Relaxed crystal structures

Ca2CrN3 (P-1), relaxed in r2SCAN+rVV10:
{"group": "P-1", "cell": {"a": 5.486, "b": 5.677, "c": 6.28, "alpha": 72.78, "beta": 68.09, "gamma": 64.02}, "sites": [["Ca", "2i", 0.0871, 0.1861, 0.174], ["Ca", "2i", 0.3443, 0.5523, 0.3012], ["Cr", "2i", 0.3544, 0.0596, 0.6884], ["N", "2i", 0.1097, 0.3675, 0.7451], ["N", "2i", 0.3074, 0.9014, 0.4913], ["N", "2i", 0.4041, 0.8286, 0.9253]]}

Ca2VN3 (P-1), relaxed in r2SCAN+rVV10:
{"group": "P-1", "cell": {"a": 5.446, "b": 5.778, "c": 6.312, "alpha": 73.51, "beta": 70.65, "gamma": 64.45}, "sites": [["Ca", "2i", 0.0679, 0.1956, 0.1649], ["Ca", "2i", 0.3406, 0.5445, 0.2956], ["V", "2i", 0.3531, 0.0673, 0.6965], ["N", "2i", 0.1212, 0.3831, 0.7462], ["N", "2i", 0.3054, 0.9248, 0.4871], ["N", "2i", 0.3745, 0.8295, 0.9389]]}

Ba2VN3 (P-1), relaxed in r2SCAN+rVV10:
{"group": "P-1", "cell": {"a": 6.004, "b": 6.339, "c": 7.081, "alpha": 72.63, "beta": 68.35, "gamma": 63.03}, "sites": [["Ba", "2i", 0.0777, 0.1905, 0.1629], ["Ba", "2i", 0.3369, 0.5509, 0.3031], ["V", "2i", 0.3618, 0.0598, 0.6837], ["N", "2i", 0.1407, 0.3511, 0.7402], ["N", "2i", 0.321, 0.9361, 0.4931], ["N", "2i", 0.3934, 0.8439, 0.9047]]}

Ca2MoN3 (P-1), relaxed in r2SCAN+rVV10:
{"group": "P-1", "cell": {"a": 5.731, "b": 5.903, "c": 6.47, "alpha": 72.17, "beta": 68.01, "gamma": 63.22}, "sites": [["Ca", "2i", 0.0851, 0.194, 0.1889], ["Ca", "2i", 0.3474, 0.5568, 0.2907], ["Mo", "2i", 0.3445, 0.0632, 0.6984], ["N", "2i", 0.0762, 0.377, 0.7597], ["N", "2i", 0.3109, 0.8824, 0.4939], ["N", "2i", 0.4251, 0.818, 0.9371]]}

Ba2NbN3 (Cmc21), relaxed in r2SCAN+rVV10:
{"group": "Cmc2_1", "cell": {"a": 10.36, "b": 7.136, "c": 5.779}, "sites": [["Ba", "8b", 0.3359, 0.1552, 0.25], ["Nb", "4a", 0, 0.0876, 0.2645], ["N", "8b", 0.1338, 0.0049, 0.0071], ["N", "4a", 0, 0.3511, 0.2845]]}

Sr2TaN3 (Cmc21), relaxed in r2SCAN+rVV10:
{"group": "Cmc2_1", "cell": {"a": 10.04, "b": 6.63, "c": 5.762}, "sites": [["Sr", "8b", 0.3349, 0.1521, 0.25], ["Ta", "4a", 0, 0.0933, 0.297], ["N", "8b", 0.1376, 0.0207, 0.0226], ["N", "4a", 0, 0.3706, 0.3704]]}

Ca2VN3 (Cmc21), relaxed in r2SCAN+rVV10:
{"group": "Cmc2_1", "cell": {"a": 9.39, "b": 6.11, "c": 5.419}, "sites": [["Ca", "8b", 0.1674, 0.158, 0], ["V", "4a", 0, 0.4049, 0.4316], ["N", "4a", 0, 0.1274, 0.3699], ["N", "8b", 0.1419, 0.4833, 0.7284]]}

Ba2VN3 (Cc), relaxed in r2SCAN+rVV10:
{"group": "Cc", "cell": {"a": 10.6, "b": 6.773, "c": 6.416, "beta": 70.43}, "sites": [["Ba", "4a", 0.345, 0.1634, 0.225], ["Ba", "4a", 0.6666, 0.1538, 0.3242], ["V", "4a", 1.0159, 0.0857, 0.317], ["N", "4a", 0.8572, 0.0105, -0.0602], ["N", "4a", 0.1049, 1.0331, 0.5438], ["N", "4a", 1.0086, 0.3449, 0.2813]]}

Cs2AuN3 (P4/mmm), relaxed in r2SCAN+rVV10:
{"group": "P4/mmm", "cell": {"a": 4.021, "c": 10.021}, "sites": [["Cs", "2h", 0.5, 0.5, 0.2252], ["Au", "1a", 0, 0, 0], ["N", "1b", 0, 0, 0.5], ["N", "2g", 0, 0, 0.3825]]}

LiTi2N3 (Cmcm), relaxed in r2SCAN+rVV10:
{"group": "Cmcm", "cell": {"a": 10.315, "b": 6.213, "c": 4.132}, "sites": [["Li", "4c", 0, 0.1477, 0.25], ["Ti", "8g", 0.1616, 0.6709, 0.25], ["N", "4c", 0, 0.8035, 0.25], ["N", "8g", 0.1814, 0.3515, 0.25]]}

NaTi2N3 (Cmc21), relaxed in r2SCAN+rVV10:
{"group": "Cmc2_1", "cell": {"a": 10.199, "b": 6.019, "c": 5.211}, "sites": [["Ti", "8b", 0.1701, 0.3404, 0], ["Na", "4a", 0, 0.1625, 0.4756], ["N", "8b", 0.2008, 0.3648, 0.364], ["N", "4a", 0, 0.241, 0.9478]]}

Ba2CrN3 (P-1), relaxed in r2SCAN+rVV10:
{"group": "P-1", "cell": {"a": 5.944, "b": 6.227, "c": 6.998, "alpha": 72.78, "beta": 67.61, "gamma": 63.81}, "sites": [["Ba", "2i", 0.0819, 0.1843, 0.1682], ["Ba", "2i", 0.3404, 0.5606, 0.3059], ["Cr", "2i", 0.3667, 0.0561, 0.6762], ["N", "2i", 0.1425, 0.3398, 0.732], ["N", "2i", 0.315, 0.9233, 0.4962], ["N", "2i", 0.4031, 0.8485, 0.8944]]}

Sn2PN3 (Cmc21), relaxed in r2SCAN:
{"group": "Cmc2_1", "cell": {"a": 9.802, "b": 8.054, "c": 4.627}, "sites": [["Sn", "8b", 0.1559, 0.3552, 0], ["P", "4a", 0, 0.1077, 0.475], ["N", "8b", 0.1378, 0.215, 0.3936], ["N", "4a", 0, 0.0802, 0.8262]]}

Ca2NbN3 (Cmc21), relaxed in r2SCAN+rVV10:
{"group": "Cmc2_1", "cell": {"a": 9.725, "b": 6.133, "c": 5.681}, "sites": [["Ca", "8b", 0.3337, 0.1495, 0.25], ["Nb", "4a", 0, 0.1028, 0.3088], ["N", "8b", 0.1435, 0.0295, 0.0237], ["N", "4a", 0, 0.3939, 0.4088]]}
